Relaxed point defects in CuPSe (Pbcn)

Each is one defect in a periodic cell, named by the atoms that it adds and removes. Nearby atoms may have rearranged, and its site needn't be the most stable one. Unless it was free, the lattice is the bulk crystal's, which may come from another functional.

Cu in place of one P atom (Cu33P31Se32, charge -2), relaxed in r2SCAN:
96
Lattice="0 12.9938 0 -11.5927 6.4969 0 0 6.4969 12.3149" pbc="T T T"
Se -1.924 4.396 0.179
Se -3.893 7.747 0.244
Se -3.942 14.227 0.226
Se -1.826 10.972 0.287
P -0.125 1.025 0.379
P -5.676 4.287 0.384
P -5.693 10.793 0.391
Cu -9.949 10.892 0.408
Cu -7.662 14.108 0.438
Cu -7.589 7.593 0.471
Cu -11.463 13.915 0.533
Cu -9.744 17.331 0.476
Cu -1.781 4.347 2.59
Cu -4.027 14.074 2.637
Cu -4.001 7.568 2.661
P -5.959 10.797 2.694
Cu -1.807 10.808 2.697
P -11.535 14.099 2.715
P -5.947 17.284 2.688
P -11.48 20.543 2.684
Se -9.804 11.075 2.834
Se -7.714 7.808 2.869
Se -7.748 14.308 2.855
Se -9.743 17.519 2.881
Se -3.927 5.231 3.303
Se -3.948 11.754 3.306
Se -1.877 15 3.295
Se -1.922 8.52 3.42
P -0.183 5.563 3.494
P -5.683 8.732 3.46
Cu -9.85 8.757 3.526
Cu -7.646 11.977 3.483
P -0.133 11.983 3.479
P -5.712 15.22 3.462
Cu -7.61 18.476 3.501
Cu -9.861 15.202 3.63
Cu -4.018 5.419 5.698
Cu -4.042 11.938 5.7
Cu -1.779 15.175 5.7
P -5.925 8.692 5.766
Cu -1.792 8.676 5.796
P -11.489 11.951 5.771
P -5.934 15.189 5.771
P -11.481 18.444 5.77
Se -7.675 11.69 5.912
Se -7.667 18.188 5.917
Se -9.724 21.45 5.924
Se -9.716 14.938 6.004
Se -1.892 4.506 6.405
Se -3.955 7.753 6.42
Se -1.9 11.027 6.365
Se -3.941 14.27 6.388
P -5.69 10.765 6.546
P -5.683 17.264 6.548
P -0.125 7.505 6.588
Cu -9.822 10.79 6.601
Cu -7.573 14.01 6.637
P -0.126 14.002 6.55
Cu -9.822 17.282 6.6
Cu -7.586 20.525 6.593
Cu -1.802 10.743 8.748
Cu -4.013 7.483 8.828
Cu -4.007 13.993 8.799
Cu -1.762 17.23 8.805
P -11.432 20.449 8.833
P -5.931 10.732 8.853
P -11.468 13.967 8.884
P -5.927 17.233 8.865
Se -9.726 10.997 8.999
Se -7.672 14.233 9.034
Se -9.725 17.455 8.986
Se -7.661 20.71 8.981
Se -1.835 14.883 9.433
Se -1.872 8.423 9.458
Se -3.916 11.673 9.459
Se -3.903 18.158 9.476
P -5.674 8.676 9.641
P -0.139 11.864 9.626
P -5.659 15.178 9.645
P -0.119 5.412 9.669
Cu -7.589 11.905 9.685
Cu -9.817 15.147 9.721
Cu -7.6 18.395 9.693
Cu -9.786 21.636 9.651
Cu -1.873 15.293 11.743
Cu -1.803 8.617 11.848
P -0.041 12.033 11.811
Cu -3.991 11.9 11.87
Cu -3.979 18.384 11.877
P -5.938 21.664 11.945
P -5.892 15.193 11.958
Se -9.676 21.616 12.006
P -11.421 24.934 11.969
Se -7.634 11.776 12.095
Se -9.728 15.022 12.125
Se -7.702 18.218 12.1

Cu in place of one P atom (Cu33P31Se32, charge -4), relaxed in r2SCAN:
96
Lattice="0 12.9938 0 -11.5927 6.4969 0 0 6.4969 12.3149" pbc="T T T"
Se -1.827 4.206 0.202
Se -4.037 14.219 0.226
P -5.799 10.775 0.297
Se -1.863 11.1 0.27
P -0.125 1.015 0.373
P -5.621 4.355 0.365
Se -3.003 7.491 0.423
Cu -9.851 10.859 0.384
Cu -7.802 14.28 0.401
Cu -9.746 17.265 0.443
Cu -0.465 7.379 0.53
Cu -7.62 7.606 0.463
Cu -1.781 4.337 2.617
Cu -3.853 7.652 2.632
P -5.967 10.763 2.603
Cu -4.027 14.06 2.638
Cu -1.792 10.796 2.665
P -11.542 14.064 2.689
P -5.907 17.3 2.68
P -11.464 20.543 2.676
Se -9.808 11.077 2.83
Se -7.731 14.311 2.844
Se -7.691 7.777 2.857
Se -9.736 17.503 2.865
Se -3.908 5.252 3.331
Se -3.957 11.728 3.258
Se -1.875 14.979 3.307
P -5.626 8.704 3.368
Cu -7.632 11.953 3.438
P -0.185 5.566 3.522
Cu -9.824 8.76 3.509
P -0.125 11.981 3.455
P -5.692 15.239 3.455
Cu -7.594 18.45 3.493
Se -1.825 8.568 3.562
Cu -9.856 15.17 3.584
Cu -4.004 5.4 5.721
P -5.916 8.699 5.718
Cu -4.06 11.942 5.65
Cu -1.784 15.158 5.714
P -11.49 11.945 5.797
P -5.942 15.204 5.762
P -11.472 18.442 5.75
Cu -1.773 8.738 5.915
Se -7.667 11.692 5.882
Se -7.668 18.198 5.911
Se -9.72 21.466 5.916
Se -9.72 14.929 5.974
Se -1.882 4.495 6.449
Se -3.959 7.759 6.41
Se -1.912 11.095 6.407
Se -3.966 14.268 6.4
P -5.685 10.761 6.53
P -0.109 13.987 6.545
P -0.117 7.504 6.614
Cu -9.809 10.804 6.621
Cu -7.575 14.015 6.617
Cu -9.819 17.275 6.587
P -5.691 17.272 6.57
Cu -7.581 20.546 6.58
Cu -4.054 7.5 8.812
Cu -1.817 10.733 8.798
Cu -4.09 14 8.84
P -11.421 20.413 8.834
P -5.923 10.749 8.857
P -11.448 13.959 8.898
P -5.959 17.242 8.875
Cu -1.768 17.238 8.883
Se -9.723 10.96 9.021
Se -7.684 14.215 8.998
Se -9.726 17.434 8.975
Se -7.686 20.744 8.977
Se -1.852 14.868 9.314
Se -1.883 8.39 9.436
Se -3.92 11.687 9.509
Se -3.928 18.179 9.455
P -5.692 8.703 9.647
P -0.099 5.417 9.692
P -0.136 11.841 9.673
Cu -7.595 11.906 9.684
Cu -9.794 15.133 9.72
P -5.708 15.209 9.749
Cu -7.627 18.411 9.703
Cu -9.808 21.595 9.736
Cu -1.848 15.564 11.52
Cu -1.855 8.48 11.811
Cu -4.073 18.396 11.84
P -5.941 15.235 11.947
P -11.591 18.444 11.862
P -5.999 21.751 11.945
Cu -3.836 11.887 11.963
P -11.396 24.949 11.981
Se -7.635 11.77 12.101
Se -9.717 15.008 12.123
Se -7.759 18.395 12.113
Se -9.99 21.519 12.078

Cu in place of one P atom (Cu33P31Se32, charge -1, atomic moments summing to 0.8 μB), relaxed in r2SCAN:
96
Lattice="0 12.9938 0 -11.5927 6.4969 0 0 6.4969 12.3149" pbc="T T T"
Se -1.893 4.44 0.191
Se -3.941 14.236 0.23
Se -3.893 7.74 0.25
Se -1.832 10.978 0.282
P -0.122 1.038 0.385
P -5.672 4.282 0.384
P -5.685 10.795 0.394
Cu -9.904 10.857 0.435
Cu -7.675 14.106 0.428
Cu -7.583 7.584 0.475
Cu -11.418 13.941 0.543
Cu -9.75 17.349 0.47
Cu -1.783 4.331 2.597
Cu -4.031 14.062 2.64
Cu -4.02 7.554 2.663
P -5.959 10.793 2.693
Cu -1.811 10.806 2.685
P -11.579 14.069 2.733
P -5.947 17.282 2.685
P -11.479 20.542 2.687
Se -7.718 7.801 2.868
Se -9.796 11.069 2.851
Se -7.747 14.307 2.85
Se -9.751 17.496 2.873
Se -3.927 5.22 3.303
Se -3.949 11.744 3.308
Se -1.879 14.992 3.296
Se -1.942 8.521 3.417
P -0.182 5.532 3.517
P -5.693 8.726 3.465
Cu -9.849 8.75 3.531
Cu -7.638 11.981 3.489
P -0.135 11.974 3.477
P -5.715 15.214 3.46
Cu -7.615 18.467 3.5
Cu -9.884 15.183 3.619
Cu -4.019 5.422 5.698
Cu -4.04 11.938 5.7
Cu -1.782 15.174 5.7
P -5.928 8.69 5.77
Cu -1.806 8.686 5.798
P -11.498 11.944 5.785
P -5.936 15.187 5.772
P -11.479 18.439 5.772
Se -7.676 11.692 5.913
Se -7.671 18.187 5.919
Se -9.722 21.451 5.925
Se -9.722 14.934 5.989
Se -1.9 4.499 6.409
Se -3.958 7.751 6.421
Se -1.9 11.031 6.373
Se -3.942 14.269 6.387
P -5.691 10.767 6.542
P -0.123 14.007 6.544
P -5.684 17.265 6.544
P -0.138 7.51 6.586
Cu -9.821 10.789 6.596
Cu -7.579 14.011 6.635
Cu -9.819 17.273 6.606
Cu -7.588 20.521 6.594
Cu -4.012 7.487 8.83
P -5.93 10.735 8.848
Cu -1.793 10.753 8.752
Cu -4.009 13.994 8.797
Cu -1.771 17.223 8.803
P -11.436 20.462 8.832
P -11.475 13.979 8.881
P -5.924 17.237 8.863
Se -9.724 11.021 8.989
Se -7.673 14.242 9.031
Se -9.727 17.458 9.001
Se -7.659 20.712 8.98
Se -1.837 14.881 9.446
Se -1.874 8.438 9.463
Se -3.919 11.675 9.458
Se -3.903 18.163 9.476
P -5.675 8.678 9.639
P -0.13 11.883 9.631
P -5.658 15.181 9.644
Cu -9.781 21.671 9.61
P -0.128 5.414 9.655
Cu -7.583 11.918 9.679
Cu -9.817 15.149 9.719
Cu -7.596 18.398 9.691
Cu -1.877 15.294 11.756
P -11.571 18.511 11.844
Cu -1.806 8.635 11.852
Cu -3.984 11.896 11.864
Cu -3.978 18.392 11.874
P -5.937 21.666 11.942
P -11.437 24.946 11.95
P -5.888 15.19 11.956
Se -9.677 21.623 11.962
Se -7.632 11.763 12.086
Se -9.719 15.009 12.117
Se -7.689 18.22 12.098

Cu in place of one P atom (Cu33P31Se32, charge -3, atomic moments summing to 0.7 μB), relaxed in r2SCAN:
96
Lattice="0 12.9938 0 -11.5927 6.4969 0 0 6.4969 12.3149" pbc="T T T"
Se -1.831 4.197 0.196
Se -4.025 14.23 0.225
P -5.768 10.773 0.321
Se -1.849 11.099 0.29
P -0.09 1.007 0.374
P -5.635 4.35 0.371
Se -3.039 7.495 0.416
Cu -7.588 7.6 0.449
Cu -9.871 10.888 0.395
Cu -7.8 14.262 0.396
Cu -0.47 7.387 0.529
Cu -9.748 17.236 0.46
Cu -1.783 4.331 2.613
P -5.962 10.771 2.622
Cu -4.028 14.066 2.635
Cu -3.865 7.64 2.652
Cu -1.794 10.801 2.689
P -11.565 14.095 2.711
P -5.913 17.305 2.684
P -11.456 20.544 2.681
Se -9.804 11.087 2.833
Se -7.733 14.314 2.84
Se -7.688 7.788 2.854
Se -9.728 17.51 2.873
Se -3.908 5.245 3.329
Se -3.955 11.739 3.264
Se -1.87 14.977 3.299
P -5.633 8.71 3.382
Cu -7.627 11.964 3.448
P -0.187 5.565 3.507
Cu -9.82 8.766 3.512
P -0.118 11.981 3.465
P -5.698 15.238 3.453
Cu -7.592 18.464 3.506
Se -1.849 8.575 3.583
Cu -9.858 15.18 3.588
Cu -4.007 5.4 5.721
P -5.914 8.696 5.726
Cu -4.064 11.945 5.653
Cu -1.782 15.166 5.705
P -11.493 11.958 5.788
P -5.942 15.2 5.761
P -11.472 18.44 5.755
Cu -1.779 8.744 5.94
Se -7.671 11.695 5.886
Se -7.667 18.197 5.922
Se -9.717 21.465 5.915
Se -9.716 14.932 5.976
Se -1.881 4.502 6.438
Se -3.961 7.755 6.415
Se -1.915 11.1 6.405
Se -3.962 14.269 6.387
P -5.69 10.764 6.528
P -0.109 13.991 6.532
P -0.113 7.511 6.617
Cu -9.818 10.801 6.61
Cu -7.575 14.015 6.623
Cu -9.82 17.273 6.594
P -5.689 17.265 6.568
Cu -7.581 20.543 6.581
Cu -4.059 7.495 8.813
Cu -1.825 10.725 8.789
Cu -4.087 13.986 8.813
P -11.435 20.422 8.827
P -5.93 10.747 8.851
P -11.449 13.959 8.899
P -5.953 17.237 8.881
Cu -1.768 17.242 8.87
Se -9.725 10.957 9.014
Se -7.687 14.226 9.009
Se -9.735 17.44 8.982
Se -7.688 20.737 8.979
Se -1.858 14.871 9.304
Se -1.885 8.383 9.434
Se -3.925 11.679 9.498
Se -3.926 18.177 9.463
P -5.697 8.699 9.642
P -0.147 11.847 9.646
P -0.099 5.412 9.69
Cu -7.601 11.91 9.679
Cu -9.8 15.137 9.726
P -5.695 15.198 9.726
Cu -7.625 18.409 9.698
Cu -9.816 21.606 9.72
Cu -1.858 15.574 11.513
Cu -1.825 8.463 11.804
P -0.026 11.955 11.849
Cu -4.055 18.404 11.848
Cu -3.848 11.869 11.947
P -5.993 21.742 11.942
P -5.88 15.216 11.952
P -11.39 24.931 11.977
Se -7.648 11.76 12.097
Se -9.706 15.04 12.125
Se -7.746 18.359 12.105
Se -9.995 21.487 12.072

Cu in place of one Se atom (Cu33P32Se31, charge +1), relaxed in r2SCAN:
96
Lattice="0 12.9938 0 -11.5927 6.4969 0 0 6.4969 12.3149" pbc="T T T"
Se -1.874 4.529 0.204
Se -3.934 7.779 0.223
Se -1.882 11.028 0.23
Se -3.936 14.281 0.221
P -0.12 1.039 0.387
P -5.681 4.288 0.376
P -0.135 7.541 0.375
P -5.676 10.792 0.377
Cu -7.58 14.035 0.45
Cu -9.809 17.296 0.446
Cu -7.592 7.566 0.512
Cu -9.816 10.797 0.467
Cu -1.799 4.289 2.605
Cu -4.023 7.547 2.636
Cu -1.78 10.8 2.633
Cu -4.011 14.023 2.634
P -5.929 10.79 2.676
P -11.487 14.028 2.684
P -5.921 17.261 2.681
P -11.499 20.514 2.708
Se -7.687 14.292 2.843
Se -9.74 17.511 2.847
Se -7.711 7.744 2.949
Se -9.73 11.056 2.884
Se -3.921 5.222 3.291
Se -1.879 8.474 3.303
Se -3.915 11.708 3.309
Se -1.886 14.967 3.298
Cu -9.789 8.752 3.367
P -0.16 5.462 3.462
P -5.677 8.733 3.464
Cu -7.578 11.994 3.496
P -0.124 11.954 3.497
Cu -9.829 15.188 3.528
P -5.669 15.204 3.462
Cu -7.599 18.397 3.517
Cu -4.025 5.426 5.689
Cu -1.782 8.702 5.707
Cu -3.986 11.965 5.712
Cu -1.729 15.165 5.696
P -5.899 8.743 5.754
P -11.523 11.94 5.762
P -5.914 15.191 5.766
P -11.438 18.484 5.777
Cu -9.581 8.516 5.942
Se -7.658 11.669 5.891
Se -9.722 14.944 5.925
Se -7.704 18.186 5.918
Se -1.906 4.505 6.383
Se -3.937 7.765 6.384
Se -1.843 11.049 6.382
Se -3.907 14.3 6.392
P -0.128 7.524 6.548
P -5.688 17.274 6.544
P -11.537 20.615 6.491
P -5.651 10.801 6.557
Cu -7.587 14.029 6.606
Cu -9.835 17.251 6.634
Cu -9.776 10.972 6.679
Cu -7.377 20.425 6.698
Cu -4.014 7.532 8.8
Cu -1.78 10.787 8.782
P -11.476 14.012 8.845
Cu -4.013 14.029 8.796
P -5.927 17.258 8.848
Cu -1.796 17.268 8.789
P -11.447 20.534 8.79
P -5.921 10.775 8.85
Se -9.729 10.992 9.037
Se -7.692 14.26 9.002
Se -9.732 17.489 9.023
Se -7.725 20.758 9.01
Se -1.855 14.942 9.433
Se -1.871 8.462 9.462
Se -3.911 11.709 9.462
Se -3.92 18.202 9.461
P -0.142 5.446 9.626
P -5.683 8.709 9.611
P -0.117 11.963 9.6
P -5.682 15.193 9.629
Cu -7.58 11.95 9.686
Cu -9.821 15.167 9.699
Cu -7.595 18.431 9.669
Cu -9.84 21.676 9.733
Cu -1.793 15.206 11.842
Cu -1.783 8.695 11.866
Cu -4.015 11.94 11.856
P -5.925 15.2 11.942
Cu -4.012 18.445 11.857
P -11.468 18.47 11.919
P -5.927 21.694 11.917
P -11.475 24.948 11.933
Se -7.665 11.736 12.096
Se -9.715 14.971 12.104
Se -7.669 18.204 12.082
Se -9.716 21.464 12.115

Cu in place of one Se atom (Cu33P32Se31, charge -1), loosely relaxed in r2SCAN:
96
Lattice="0 12.9938 0 -11.5927 6.4969 0 0 6.4969 12.3149" pbc="T T T"
Se -1.866 4.515 0.233
Se -3.914 7.782 0.22
Se -1.838 11.056 0.239
Se -3.922 14.301 0.228
P -5.668 4.299 0.366
P -0.082 7.528 0.377
Cu -9.768 10.809 0.445
P -5.642 10.812 0.367
Cu -7.578 14.048 0.423
P -0.041 1.034 0.491
Cu -7.564 7.58 0.483
Cu -9.768 17.277 0.488
Cu -1.743 4.288 2.627
Cu -3.991 7.532 2.626
Cu -1.742 10.806 2.643
P -5.89 10.789 2.668
P -11.417 13.995 2.678
Cu -3.983 14.048 2.651
P -5.911 17.281 2.681
Se -7.659 14.265 2.822
Se -7.661 7.791 2.883
Se -9.686 10.954 2.854
Se -9.716 17.512 2.898
P -11.317 20.559 2.9
Se -3.885 5.211 3.282
Se -1.827 8.438 3.254
Se -3.879 11.721 3.31
Se -1.789 14.967 3.315
P -0.069 5.428 3.462
P -5.637 8.73 3.453
Cu -7.562 11.95 3.493
Cu -9.781 15.174 3.527
P -5.663 15.223 3.471
Cu -7.569 18.44 3.542
P -0.107 11.965 3.557
Cu -9.59 8.762 4.046
Cu -1.823 8.411 5.65
Cu -4.006 5.413 5.666
P -6.003 8.775 5.721
Cu -3.884 11.94 5.748
Cu -1.69 15.288 5.668
P -11.347 11.828 5.752
P -5.963 15.222 5.771
Se -7.591 11.812 5.917
Se -9.739 14.976 5.931
Se -7.676 18.304 5.948
P -11.547 18.359 5.863
Cu -9.572 10.457 6.13
Cu -8.172 8.325 6.23
Cu -10.64 21.333 6.163
Se -1.881 10.686 6.328
Se -1.825 4.554 6.406
Se -4.054 7.724 6.399
Se -3.935 14.34 6.36
P -0.083 7.402 6.528
P -5.623 10.83 6.521
P -5.715 17.315 6.515
Cu -9.783 17.304 6.65
Cu -7.621 14.115 6.656
P -0.776 13.65 6.824
Cu -4 7.558 8.81
P -5.898 10.807 8.828
Cu -1.771 10.755 8.755
P -11.443 13.998 8.838
Cu -3.972 14.099 8.786
P -5.926 17.302 8.822
Cu -1.764 17.3 8.815
P -11.488 20.496 8.832
Se -7.671 20.848 8.822
Se -9.739 11.016 8.875
Se -7.671 14.272 9.038
Se -9.722 17.523 9.054
Se -3.886 11.751 9.434
Se -1.837 8.432 9.5
Se -1.846 15.006 9.534
Se -3.903 18.224 9.451
P -0.074 5.449 9.633
P -5.677 8.742 9.589
Cu -7.619 11.915 9.645
P -5.663 15.242 9.62
Cu -7.582 18.543 9.595
Cu -9.789 21.68 9.591
P -0.137 11.938 9.663
Cu -9.806 15.193 9.682
Cu -3.994 11.937 11.833
Cu -3.976 18.464 11.845
Cu -1.719 8.662 11.922
P -5.898 15.22 11.933
Cu -1.751 15.216 11.919
P -11.456 18.441 11.938
P -5.921 21.71 11.904
Se -7.632 18.221 12.032
Se -9.693 21.473 12.027
P -11.411 24.965 11.973
Se -7.656 11.736 12.077
Se -9.683 14.976 12.093

Cu in place of one Se atom (Cu33P32Se31, charge -3), loosely relaxed in r2SCAN:
96
Lattice="0 12.9938 0 -11.5927 6.4969 0 0 6.4969 12.3149" pbc="T T T"
Se -1.869 4.498 0.24
Se -3.908 7.785 0.226
Se -1.83 11.042 0.239
Se -3.916 14.294 0.269
P -5.682 4.3 0.441
P -0.097 7.519 0.388
Cu -7.559 7.552 0.403
Cu -9.767 10.801 0.358
P -5.639 10.796 0.369
Cu -9.8 17.253 0.444
P -0.061 0.995 0.487
Cu -7.561 14.057 0.47
Cu -1.749 4.293 2.643
Cu -3.949 7.568 2.635
Cu -1.715 10.858 2.649
P -5.878 10.797 2.678
Se -9.663 11.124 2.744
P -11.428 14.013 2.708
Cu -3.969 14.115 2.701
Se -7.621 7.869 2.771
P -5.952 17.352 2.796
Se -9.766 17.498 2.841
Se -7.62 14.302 2.871
P -11.288 20.601 2.988
Se -3.88 5.255 3.312
Se -1.811 8.498 3.289
Se -3.874 11.761 3.281
P -5.616 8.742 3.447
Se -1.78 14.995 3.389
P -0.077 5.443 3.48
Cu -7.521 11.978 3.545
Cu -9.776 15.184 3.546
P -0.097 12.002 3.618
P -5.641 15.283 3.56
Cu -7.647 18.527 3.552
Cu -9.61 8.94 3.708
Cu -3.987 5.333 5.709
Cu -1.783 8.431 5.707
P -5.94 8.743 5.723
P -11.295 11.738 5.745
Cu -3.97 11.884 5.686
Se -8.47 18.897 5.748
Cu -10.048 20.716 5.682
Cu -1.911 15.205 5.781
Se -7.654 11.718 5.944
P -0.068 11.844 5.934
P -5.893 15.22 5.857
Cu -9.6 10.157 6.001
Se -9.702 14.976 5.951
Se -1.826 4.509 6.399
Se -4.002 7.691 6.394
Se -2.026 10.716 6.382
Se -3.93 14.15 6.385
P -0.048 7.351 6.514
Cu -7.864 8.135 6.488
P -5.655 10.806 6.506
P -5.708 17.25 6.545
P -0.379 13.868 6.639
Cu -7.578 14.049 6.631
Cu -9.903 17.241 6.695
P -5.901 17.238 8.747
Cu -4.01 7.528 8.806
Cu -1.809 10.724 8.787
P -5.911 10.758 8.825
Se -9.766 10.943 8.846
P -11.445 13.937 8.818
Cu -3.989 14.022 8.791
Cu -1.801 17.26 8.798
P -11.511 20.456 8.805
Se -7.664 20.774 8.899
Se -7.671 14.223 9.027
Se -9.736 17.461 9.071
Se -1.838 8.386 9.493
Se -3.917 11.693 9.491
Se -1.875 14.946 9.514
Se -3.9 18.203 9.479
P -0.095 5.387 9.599
P -5.674 8.712 9.616
Cu -7.649 11.86 9.611
P -0.156 11.904 9.629
P -5.655 15.199 9.605
Cu -7.556 18.447 9.587
Cu -9.817 21.624 9.608
Cu -9.81 15.125 9.672
Cu -1.72 8.646 11.91
Cu -4.011 11.933 11.889
P -5.893 15.208 11.896
Cu -1.748 15.209 11.89
P -11.475 18.443 11.908
Cu -3.973 18.454 11.858
P -5.905 21.721 11.948
P -11.417 24.968 11.929
Se -7.614 18.233 12.032
Se -9.695 21.437 12.042
Se -7.665 11.695 12.066
Se -9.703 14.952 12.088

Cu in place of one Se atom (Cu33P32Se31, charge -2, atomic moments summing to 0.6 μB), loosely relaxed in r2SCAN:
96
Lattice="0 12.9938 0 -11.5927 6.4969 0 0 6.4969 12.3149" pbc="T T T"
Se -1.874 4.504 0.233
Se -3.921 7.785 0.216
Se -1.851 11.04 0.235
Se -3.926 14.294 0.25
P -5.687 4.304 0.414
P -0.103 7.522 0.386
Cu -7.569 7.552 0.426
Cu -9.781 10.807 0.394
P -5.656 10.797 0.367
P -0.07 1.016 0.479
Cu -7.576 14.05 0.456
Cu -9.802 17.259 0.47
Cu -1.765 4.295 2.635
Cu -3.965 7.553 2.623
Cu -1.742 10.823 2.642
P -5.893 10.793 2.677
P -11.431 13.995 2.701
Cu -3.988 14.084 2.674
Se -7.638 7.847 2.801
Se -9.681 11.039 2.792
P -5.954 17.321 2.751
Se -7.65 14.287 2.857
Se -9.76 17.503 2.87
P -11.341 20.57 2.889
Se -3.9 5.238 3.301
Se -1.821 8.467 3.287
Se -3.886 11.745 3.291
Se -1.806 14.982 3.345
P -5.625 8.737 3.441
P -0.082 5.421 3.48
Cu -7.55 11.965 3.532
P -5.659 15.256 3.523
Cu -7.636 18.505 3.535
P -0.124 11.981 3.579
Cu -9.793 15.175 3.555
Cu -9.664 8.829 3.773
Cu -4.004 5.385 5.695
Cu -1.762 8.431 5.696
P -5.9 8.775 5.726
Cu -3.937 11.917 5.704
Cu -1.895 15.203 5.732
P -11.309 11.72 5.755
P -5.925 15.232 5.824
Cu -9.953 20.606 5.833
Se -7.654 11.72 5.942
P -0.039 11.884 5.898
Se -8.094 18.735 5.861
Cu -9.571 10.11 6.017
Se -9.709 14.993 5.959
Se -1.826 4.501 6.399
Se -3.979 7.722 6.397
Se -1.984 10.727 6.359
Se -3.942 14.212 6.388
P -0.036 7.351 6.524
Cu -7.774 8.062 6.504
P -5.642 10.839 6.512
P -5.7 17.277 6.543
P -0.382 13.878 6.63
Cu -7.592 14.058 6.622
Cu -9.854 17.328 6.644
Cu -4.015 7.54 8.812
Cu -1.8 10.737 8.769
P -5.911 10.782 8.828
P -11.44 13.959 8.831
Cu -4 14.036 8.795
P -5.921 17.261 8.771
Cu -1.792 17.274 8.805
P -11.512 20.476 8.809
Se -9.768 10.971 8.86
Se -7.681 20.81 8.928
Se -7.679 14.24 9.021
Se -9.738 17.489 9.046
Se -1.839 8.404 9.487
Se -3.909 11.709 9.477
Se -1.88 14.958 9.507
Se -3.911 18.209 9.467
P -0.093 5.411 9.62
P -5.674 8.732 9.62
Cu -7.647 11.88 9.623
P -0.153 11.919 9.623
P -5.67 15.212 9.603
Cu -7.576 18.477 9.594
Cu -9.835 21.663 9.623
Cu -9.808 15.16 9.68
Cu -1.735 8.653 11.903
Cu -4.011 11.936 11.872
P -5.909 15.209 11.904
Cu -1.76 15.205 11.887
P -11.477 18.446 11.914
Cu -3.991 18.454 11.853
P -5.918 21.715 11.937
Se -7.634 18.225 12.032
Se -9.706 21.448 12.049
P -11.43 24.957 11.953
Se -7.676 11.703 12.067
Se -9.703 14.961 12.093

Cu in place of one Se atom (Cu33P32Se31, charge -4, atomic moments summing to 0.6 μB), loosely relaxed in r2SCAN:
96
Lattice="0 12.9938 0 -11.5927 6.4969 0 0 6.4969 12.3149" pbc="T T T"
Se -1.859 4.453 0.237
Se -3.91 7.77 0.224
Se -1.808 11.026 0.21
Cu -9.767 10.774 0.348
Se -3.894 14.293 0.268
P -5.679 4.288 0.443
P -0.095 7.507 0.386
Cu -7.58 7.568 0.382
P -5.628 10.796 0.359
Cu -9.814 17.264 0.407
P -0.062 0.912 0.465
Cu -7.551 14.049 0.473
Cu -1.738 4.287 2.649
Cu -3.928 7.585 2.639
Cu -1.684 10.928 2.625
P -5.865 10.805 2.665
Se -9.652 11.17 2.725
P -11.414 14.029 2.704
Cu -3.923 14.147 2.718
Se -7.597 7.878 2.76
P -5.953 17.361 2.8
Se -9.78 17.517 2.825
Se -7.603 14.314 2.871
Se -3.876 5.269 3.305
Se -1.793 8.542 3.265
Se -3.86 11.779 3.268
P -5.601 8.752 3.446
P -11.151 20.665 3.378
P -0.077 5.46 3.471
Cu -7.502 11.985 3.536
Se -1.729 15.021 3.469
Cu -9.765 15.212 3.539
P -5.621 15.298 3.56
Cu -7.662 18.519 3.56
P -0.089 12.052 3.662
Cu -9.34 9.136 3.879
Cu -10.157 20.737 5.541
Cu -4.034 5.362 5.701
Cu -1.798 8.427 5.678
P -5.996 8.745 5.714
P -11.33 11.746 5.737
Cu -3.979 11.877 5.666
Cu -1.948 15.216 5.85
Se -8.478 18.933 5.758
Se -7.651 11.76 5.937
Se -9.708 14.988 5.944
P -5.901 15.226 5.855
P -0.103 11.811 5.954
Cu -9.652 10.225 6.167
Se -1.869 4.536 6.386
Se -4.034 7.71 6.383
Cu -8 8.236 6.402
Se -2.055 10.699 6.391
Se -3.955 14.137 6.406
P -0.062 7.35 6.489
P -5.671 10.806 6.495
P -5.736 17.253 6.541
Cu -7.586 14.071 6.634
P -0.396 13.848 6.655
Cu -9.907 17.258 6.69
P -5.913 17.224 8.746
Cu -4.016 7.497 8.79
P -5.918 10.735 8.821
Cu -1.806 10.693 8.791
Se -9.748 10.892 8.81
P -11.444 13.903 8.784
Cu -3.994 13.988 8.809
Cu -1.828 17.213 8.769
P -11.507 20.423 8.814
Se -7.664 20.763 8.858
Se -7.674 14.203 9.026
Se -9.735 17.439 9.072
P -0.105 5.337 9.536
Se -1.837 8.347 9.452
Se -3.919 11.661 9.498
Se -1.873 14.912 9.523
Se -3.907 18.177 9.474
P -5.682 8.684 9.603
Cu -7.651 11.838 9.616
P -0.155 11.872 9.636
P -5.657 15.184 9.602
Cu -7.565 18.441 9.58
Cu -9.81 21.584 9.62
Cu -9.825 15.096 9.666
P -11.415 24.976 11.83
Cu -1.69 8.599 11.866
Cu -3.992 11.906 11.903
P -5.894 15.205 11.893
Cu -1.748 15.196 11.894
P -11.476 18.424 11.913
Cu -3.95 18.448 11.858
P -5.895 21.708 11.948
Se -7.612 18.226 12.031
Se -7.662 11.696 12.071
Se -9.718 14.939 12.065
Se -9.687 21.429 12.05
